Relaxed surfaces of Y5ZrN6 (C2/m)

Miller indices refer to the conventional cell with roughly a = 5.9 Å, b = 10.3 Å, c = 5.9 Å, beta = 109.5°. A slab's termination, or an adsorbate's site, needn't be the most stable one. Unless it was free, the lattice is the bulk crystal's, which may come from another functional.

A (131) slab (30 N, 25 Y and 5 Zr atoms), relaxed in r2SCAN:
60
Lattice="7.6375 0 0 3.0527 9.1646 0 0 0 25.1479" pbc="T T F"
Y 7.629 0.023 7.779
N 5.372 0.866 7.817
Y 3.093 1.539 7.788
N 8.282 2.336 7.798
N 3.93 3.771 7.812
Y 9.122 4.571 7.79
N 6.841 5.234 7.802
Y 4.581 6.082 7.779
N 9.902 6.865 7.773
Y 7.633 7.634 7.788
N 5.356 8.406 7.906
Zr 6.11 3.055 7.957
N 3.035 1.449 10.113
N 6.105 3.051 10.054
N 4.599 6.191 10.117
N 7.554 7.668 10.1
Zr 5.335 8.4 10.131
N 3.134 9.135 10.121
Y 5.338 0.744 10.186
Y 0.785 2.282 10.181
Y 3.795 3.828 10.182
N 1.531 4.581 10.194
Y 6.878 5.366 10.185
Y 2.294 6.872 10.154
N 5.336 8.398 12.482
Y 0 0 12.574
Y 3.057 1.525 12.572
N 8.423 2.381 12.581
Y 6.112 3.052 12.592
N 3.734 3.853 12.57
Zr 1.526 4.582 12.574
N 6.956 5.312 12.578
Y 4.578 6.113 12.556
N 2.267 6.784 12.567
Y 7.633 7.64 12.576
N 5.354 0.766 12.666
N 7.556 0.03 15.027
Zr 5.355 0.765 15.017
N 3.136 1.497 15.048
Y 8.396 2.292 14.994
N 6.091 2.973 15.031
Y 3.812 3.799 14.963
N 9.159 4.583 14.954
Y 6.895 5.337 14.966
Y 9.905 6.882 14.967
N 7.655 7.716 15.035
Y 5.352 8.421 14.962
N 4.585 6.114 15.094
N 5.334 0.759 17.242
Zr 4.58 6.109 17.191
N 3.849 3.93 17.346
N 6.76 5.393 17.336
N 5.318 8.299 17.331
Y 3.057 1.53 17.36
N 0.788 2.3 17.375
Y 6.109 3.083 17.369
Y 1.568 4.594 17.358
N 2.409 6.828 17.35
Y 7.598 7.626 17.36
Y 3.061 9.142 17.369

A (131) slab with N4Y5Zr beyond the crystal's formula (28 N, 25 Y and 5 Zr atoms), relaxed in r2SCAN:
58
Lattice="7.6375 0 0 3.0527 9.1646 0 0 0 24.9773" pbc="T T F"
Y 7.673 0.132 7.676
N 5.38 0.86 7.732
Y 3.115 1.551 7.726
N 8.297 2.331 7.714
N 3.937 3.772 7.726
Y 9.081 4.472 7.688
N 6.831 5.237 7.707
Y 4.681 6.028 7.673
Y 7.55 7.701 7.698
N 5.377 8.4 7.801
Zr 6.08 3.042 7.897
N 3.035 1.449 10.036
N 6.102 3.049 9.984
N 4.599 6.194 10.015
N 7.561 7.667 10.004
N 3.138 9.13 10.014
Y 5.347 0.738 10.111
Y 0.788 2.289 10.129
Y 3.788 3.839 10.102
N 1.529 4.585 10.086
Y 6.894 5.366 10.105
Y 2.295 6.869 10.136
Zr 5.322 8.4 10.062
N 5.335 8.399 12.39
Y 0 0 12.489
Y 3.064 1.523 12.487
N 8.418 2.367 12.519
Y 6.103 3.056 12.504
N 3.732 3.852 12.484
Zr 1.526 4.582 12.489
N 6.958 5.313 12.493
Y 4.587 6.109 12.473
N 2.272 6.798 12.458
Y 7.626 7.641 12.491
N 5.355 0.766 12.588
Y 8.396 2.296 14.842
Y 9.903 6.876 14.848
Zr 5.369 0.764 14.915
Y 3.796 3.799 14.873
N 9.161 4.58 14.892
Y 6.902 5.326 14.876
N 7.655 7.716 14.942
Y 5.344 8.427 14.866
N 7.552 0.035 14.964
N 3.129 1.497 14.973
N 6.091 2.97 14.963
N 4.589 6.116 14.993
Zr 4.61 6.122 17.08
N 5.313 0.764 17.176
N 5.31 8.304 17.246
Y 3.14 1.463 17.279
Y 6.009 3.137 17.304
N 3.859 3.927 17.27
Y 1.609 4.693 17.289
N 6.753 5.392 17.252
N 2.394 6.833 17.264
Y 7.575 7.613 17.251
Y 3.017 9.033 17.302

A (131) slab with N4Y15Zr beyond the crystal's formula (46 N, 50 Y and 8 Zr atoms), relaxed in r2SCAN:
104
Lattice="10.2474 0 0 -3.4132 13.6608 0 0 0 24.9773" pbc="T T F"
N 5.078 1.666 7.744
Y 3.361 3.267 7.722
Y 0.17 3.356 7.691
Y 6.687 3.423 7.693
Y -0.023 6.694 7.676
Y 3.461 6.666 7.676
Y 6.83 10.339 7.692
Y 3.424 10.444 7.688
Y 0.011 10.475 7.675
N -1.647 12.031 7.735
N 1.657 12.071 7.734
Y -3.309 13.598 7.724
Y 3.329 13.659 7.717
N 1.772 1.628 7.756
N 1.706 5.14 7.784
N 5.149 11.944 7.811
Zr 3.424 0.034 7.946
N 0.023 6.782 9.936
N 3.396 6.773 9.942
N 3.419 0.01 10.024
N 6.823 3.441 10.027
N 0.06 3.466 10.011
N 3.487 10.315 10.017
N 6.784 10.27 9.978
N 3.49 13.617 10.05
Y 5.144 1.732 10.131
Y 8.549 1.715 10.137
N 3.357 3.468 10.055
Zr 1.718 5.109 10.08
Y 8.563 5.05 10.106
Y -1.652 8.592 10.095
Y 1.709 8.553 10.096
Y 5.076 8.586 10.104
N -0.003 10.245 10.101
Y 1.714 11.935 10.147
Zr 5.138 11.979 10.087
N 6.772 13.595 10.055
Y 1.691 1.704 10.162
Y 5.082 5.062 10.158
Y -1.71 11.943 10.153
N 1.71 5.14 12.366
N 8.479 5.063 12.446
Y -0.006 6.826 12.435
N -1.639 8.592 12.431
N 1.65 8.591 12.429
N 5.135 11.957 12.44
Y 3.42 13.659 12.405
Y 3.424 0.005 12.542
N 5.185 1.768 12.531
N 8.492 1.757 12.479
Y 0.012 3.42 12.48
Y 3.405 3.41 12.498
Zr 6.832 3.415 12.489
N 5.173 5.073 12.498
Y 3.42 6.838 12.464
N 5.116 8.534 12.537
Zr 0.002 10.246 12.489
Y 6.822 10.233 12.482
Y 3.429 10.259 12.496
N -1.646 11.9 12.548
N 1.643 11.899 12.546
Y 6.831 13.653 12.513
N 1.707 1.69 12.612
Y 6.831 6.833 12.572
Y 8.583 1.768 14.819
Y 1.726 5.126 14.815
Y 5.115 5.115 14.84
Y 8.521 5.099 14.846
Y 1.714 8.548 14.825
Y -1.71 8.556 14.831
Zr 1.699 1.721 14.897
Y 5.102 1.78 14.871
N 0.06 3.362 14.923
N 6.842 3.389 14.95
N 3.479 6.896 14.923
N 6.762 6.875 14.927
Zr 5.113 8.512 14.89
N 0.007 10.246 14.877
Y -1.705 11.938 14.881
Y 1.656 11.899 14.882
Y 5.175 11.905 14.873
N 3.394 0.048 15.042
N 0.021 0.057 15.035
N 3.357 3.364 14.966
N -0.002 6.821 14.953
N 3.468 10.221 15
N 6.764 10.177 14.96
Zr -0.007 6.797 17.031
N 1.711 1.69 17.193
N 1.645 5.202 17.221
N 8.586 5.164 17.233
N -1.653 8.42 17.244
N 1.651 8.46 17.242
N 5.102 8.547 17.166
Y 3.44 0.137 17.301
Y 10.204 0.165 17.301
Y 6.978 3.407 17.284
Y 3.247 3.474 17.286
Y 0.056 3.564 17.255
Y 6.922 6.833 17.26
Y 3.313 6.893 17.253
Y -0.007 10.016 17.302
Y 6.828 10.048 17.29
Y 3.421 10.152 17.285

A (131) slab with N2Y5Zr beyond the crystal's formula (26 N, 25 Y and 5 Zr atoms), relaxed in r2SCAN:
56
Lattice="7.6375 0 0 3.0527 9.1646 0 0 0 25.1479" pbc="T T F"
N 5.355 0.87 7.811
Y 3.099 1.474 7.815
N 3.928 3.778 7.806
Y 1.644 4.636 7.783
Y 4.56 6.164 7.809
N 2.321 6.865 7.774
Y 7.658 7.748 7.801
Y 3.065 9.09 7.803
Zr 5.903 2.957 7.942
N 5.352 8.402 7.887
N 6.089 3.047 10.018
N 3.027 1.444 10.121
N 4.612 6.189 10.113
N 7.564 7.668 10.097
N 3.135 9.14 10.109
Y 5.35 0.74 10.233
Y 0.779 2.296 10.224
Y 3.785 3.829 10.213
N 1.534 4.585 10.151
Y 6.893 5.358 10.218
Y 9.922 6.87 10.201
Zr 5.343 8.404 10.18
N 5.335 8.398 12.473
Y 0 0 12.574
Y 3.056 1.525 12.569
N 8.418 2.372 12.552
Y 6.104 3.052 12.593
N 3.743 3.851 12.598
Zr 1.526 4.582 12.574
N 6.947 5.313 12.55
Y 4.587 6.113 12.555
N 2.272 6.792 12.596
Y 7.634 7.639 12.579
N 5.356 0.766 12.675
Y 0.768 2.295 14.947
Y 3.797 3.806 14.929
Y 6.906 5.336 14.935
Y 9.911 6.868 14.924
Y 5.34 8.424 14.915
N 7.555 0.025 15.039
Zr 5.347 0.76 14.968
N 6.078 2.976 15.035
N 9.156 4.58 14.997
N 7.663 7.721 15.027
N 3.126 1.496 15.051
N 4.601 6.118 15.13
Zr 4.787 6.208 17.206
Y 7.625 0.074 17.345
N 5.338 0.762 17.261
Y 3.032 1.417 17.346
Y 6.13 3 17.339
N 6.762 5.387 17.342
Y 7.591 7.69 17.333
N 5.335 8.294 17.337
N 8.37 2.299 17.374
Y 9.047 4.529 17.365

A (131) slab with N4Y10 beyond the crystal's formula (52 N, 50 Y and 8 Zr atoms), relaxed in r2SCAN:
110
Lattice="10.2474 0 0 -3.4132 13.6608 0 0 0 25.1479" pbc="T T F"
Y 10.173 0.003 7.746
Y 3.415 3.559 7.745
Y 0.003 10.102 7.739
Y 3.507 13.657 7.745
N 8.549 1.647 7.759
Y -0.071 3.516 7.797
Y 6.884 3.544 7.798
N 5.176 5.191 7.805
N 8.467 5.187 7.826
Y -0.021 6.822 7.806
Y 3.442 6.835 7.825
N -1.76 8.468 7.821
N 5.199 8.466 7.838
N 1.68 8.566 7.78
Y 3.498 10.149 7.792
Y 6.775 10.122 7.788
N 1.739 5.107 7.905
N 5.128 12.002 7.883
Zr 6.828 6.832 7.999
N 3.355 3.448 10.061
N 0.061 3.489 10.104
N 0.072 6.78 10.113
N 3.353 6.768 10.146
N 6.831 6.837 10.081
N 0 10.255 10.131
N 3.498 10.299 10.095
N 6.759 10.297 10.116
Zr 5.135 11.927 10.144
N 3.449 13.612 10.053
N 6.809 13.607 10.056
Y 1.748 1.675 10.202
Y 5.089 1.683 10.194
Y 8.535 1.72 10.157
N 6.841 3.42 10.194
Zr 1.706 5.124 10.159
Y 5.116 5.096 10.208
Y 8.548 5.119 10.229
Y 1.713 8.548 10.176
Y 5.112 8.535 10.239
Y -1.698 8.574 10.198
Y -1.665 11.984 10.201
Y 1.664 11.987 10.19
N 3.41 0.016 10.306
Y 6.841 0 12.531
N 5.199 1.771 12.53
N 1.718 5.12 12.501
Y 0.004 6.838 12.54
N 1.65 11.881 12.549
N 5.13 11.969 12.454
Y 10.24 0.008 12.558
N 1.699 1.71 12.647
N 8.478 1.763 12.552
Y 0.008 3.407 12.566
Y 3.409 3.423 12.582
Zr 6.832 3.415 12.574
N 5.187 5.067 12.596
N 8.465 5.059 12.618
Y 3.424 6.823 12.59
Y 6.823 6.831 12.617
N -1.646 8.611 12.599
N 1.648 8.609 12.591
Zr 0.002 10.246 12.574
Y 3.414 10.247 12.574
Y 6.837 10.244 12.574
N -1.645 11.882 12.557
Y 0 13.653 12.608
N 5.121 8.522 12.694
N 0.007 6.815 14.842
Y 5.116 1.711 14.919
Y 8.548 1.734 14.94
Y 1.669 5.155 14.946
Y 1.669 8.508 14.947
Y 1.702 11.918 14.95
Y 5.139 11.956 14.909
N 0.064 0.062 15.002
N 3.345 0.051 15.035
Zr 1.712 1.707 14.989
N 3.356 3.341 15.044
N 6.824 3.41 14.954
Y 5.13 5.11 14.99
Y 8.575 5.147 14.954
Y -1.661 8.505 14.958
Zr 5.116 8.564 15.004
N 0.003 10.236 15.016
N 3.492 10.195 15.032
Y -1.709 11.943 14.972
N 0.062 3.383 15.087
N 3.442 6.884 15.092
N 6.803 6.879 15.095
N 6.754 10.193 15.053
N 3.42 13.654 15.067
Zr 6.837 -0.001 17.149
N 1.679 1.724 17.243
Y 3.438 0.008 17.341
N 5.198 1.643 17.322
N 8.488 1.639 17.343
Y 6.781 3.286 17.349
N 5.123 8.489 17.265
N 1.763 12.023 17.327
N 5.053 12.026 17.31
Y 6.81 13.656 17.323
Y 0.002 3.271 17.402
Y 3.488 3.314 17.351
N 5.116 5.184 17.389
Y 3.491 6.827 17.402
Y 6.744 6.834 17.403
Y 6.753 10.343 17.356
Y 0.001 10.389 17.409
Y 3.476 10.369 17.36
N -1.676 11.925 17.368
